Relaxed structures from a DFT study of the aqueous cleavage of the Ge-Ge bond of Ge(GeH3)(OH)2-GeH3 (a cluster model of germanium) by HF; 3 further explicit waters

They can include metastable forms and fragments. Learned potentials proposed many of the starting structures.

The reactants' complex (1 F, 3 Ge, 15 H and 5 O atoms, singlet), relaxed in B3LYP-D4 in a continuum of water:
24
pbc="F F F"
O 1.039 1.004 0.2
Ge -0.523 0.523 -0.616
O -0.985 -1.06 0.246
Ge 0.077 -0.008 -2.923
Ge -2.315 2.067 -0.004
F -1.19 -0.898 2.621
O 0.395 1.344 2.863
O 0.871 -2.884 -0.411
O 2.835 -1.033 -0.006
H 0.877 1.209 1.155
H -0.349 -1.797 0.02
H 1.452 -0.696 -2.948
H 0.128 1.299 -3.733
H -0.996 -0.942 -3.509
H -1.914 3.485 -0.447
H -3.609 1.645 -0.722
H -2.526 2.032 1.519
H -1.108 -0.987 1.582
H -0.174 2.12 2.988
H -0.217 0.578 2.894
H 1.655 -2.292 -0.275
H 0.971 -3.596 0.239
H 2.235 -0.245 0.067
H 3.37 -0.867 -0.797

The products' complex (1 F, 3 Ge, 15 H and 5 O atoms, singlet), relaxed in B3LYP-D4 in a continuum of water:
24
pbc="F F F"
O 1.009 0.591 -0.608
Ge -0.51 1.388 -0.127
O -0.236 2.486 1.25
Ge -1.785 2.336 -1.97
Ge -0.394 -1.969 -2.691
F -1.454 0.039 0.658
O 2.034 -0.826 1.51
O -0.251 -2.284 1.548
O 1.59 1.442 2.984
H 0.06 -0.729 -3.479
H 0.417 2.119 1.906
H -0.791 3.105 -2.848
H -2.423 1.163 -2.721
H -2.839 3.264 -1.354
H 0.763 -2.481 -1.816
H -1.594 -1.607 -1.804
H -0.808 -3.075 -3.681
H 1.196 1.199 3.836
H 2.852 -1.344 1.463
H 1.448 0.095 0.128
H -0.602 -2.501 2.425
H -0.779 -1.516 1.247
H 1.29 -1.476 1.599
H 1.806 0.584 2.546

An intermediate (1 F, 3 Ge, 15 H and 5 O atoms, singlet), relaxed in B3LYP-D4 in a continuum of water:
24
pbc="F F F"
O -0.459 -1.049 1.299
Ge -1.226 0.375 0.348
O 0.092 1.589 1.116
Ge -0.407 0.678 -1.931
Ge -3.216 1.331 1.391
F -2.449 -1.078 -0.371
O 1.979 -2.547 -1.627
O 1.962 -1.445 0.739
O 2.589 1.014 0.642
H -0.99 -1.837 1.096
H -0.062 1.745 2.061
H 0.91 1.48 -1.987
H -0.171 -0.695 -2.599
H -1.464 1.424 -2.773
H -3.903 0.269 2.275
H -4.219 1.771 0.303
H -2.881 2.558 2.267
H 2.316 -0.473 0.656
H 2.841 -2.511 -2.072
H 1.382 -2.033 -2.197
H 2 -1.865 -0.182
H 0.948 -1.329 0.983
H 1.637 1.314 0.821
H 2.789 1.316 -0.258

An intermediate (1 F, 3 Ge, 15 H and 5 O atoms, singlet), relaxed in B3LYP-D4 in a continuum of water:
24
pbc="F F F"
O 1.868 -2.262 -0.137
Ge 1.611 -0.711 -1.019
O -0.132 -0.872 -1.425
Ge 2.39 1.381 -0.027
Ge -1.352 2.177 -1.728
F 2.418 -1.034 -2.59
O 0.094 -2.842 1.863
O -1.665 -1.541 0.553
O -2.143 0.752 1.619
H 2.79 -2.374 0.15
H -0.516 0.039 -1.649
H 1.331 1.761 1.012
H 2.48 2.394 -1.171
H 3.755 1.089 0.607
H -2.683 2.686 -2.45
H -1.833 2.646 -0.263
H -0.521 3.513 -1.995
H 0.369 -2.416 2.69
H -1.023 -2.062 1.17
H 0.824 -2.664 1.218
H -1.886 -0.645 1.002
H -1.099 -1.309 -0.264
H -3.06 0.865 1.916
H -2.018 1.428 0.917

An intermediate (1 F, 3 Ge, 15 H and 5 O atoms, singlet), relaxed in B3LYP-D4 in a continuum of water:
24
pbc="F F F"
O 0.131 1.216 0.101
Ge 0.357 -0.946 0.936
O 0.439 -1.368 -0.856
Ge 2.459 -0.109 1.863
Ge -1.911 -0.691 1.816
F 0.571 -2.758 1.421
O 2.14 1.63 -1.724
O -1.819 -0.951 -2.305
O -2.258 1.487 -1.182
H 0.827 1.404 -0.576
H 0.677 -2.306 -0.936
H 2.192 1.15 2.706
H 3.419 0.246 0.71
H 3.106 -1.192 2.747
H -2.037 -1.545 3.093
H -2.209 0.78 2.151
H -2.919 -1.196 0.767
H 2.372 2.563 -1.858
H 2.922 1.245 -1.296
H -0.976 -1.131 -1.812
H -1.561 -0.893 -3.237
H -2.206 0.607 -1.636
H -2.977 1.397 -0.538
H -0.737 1.361 -0.357
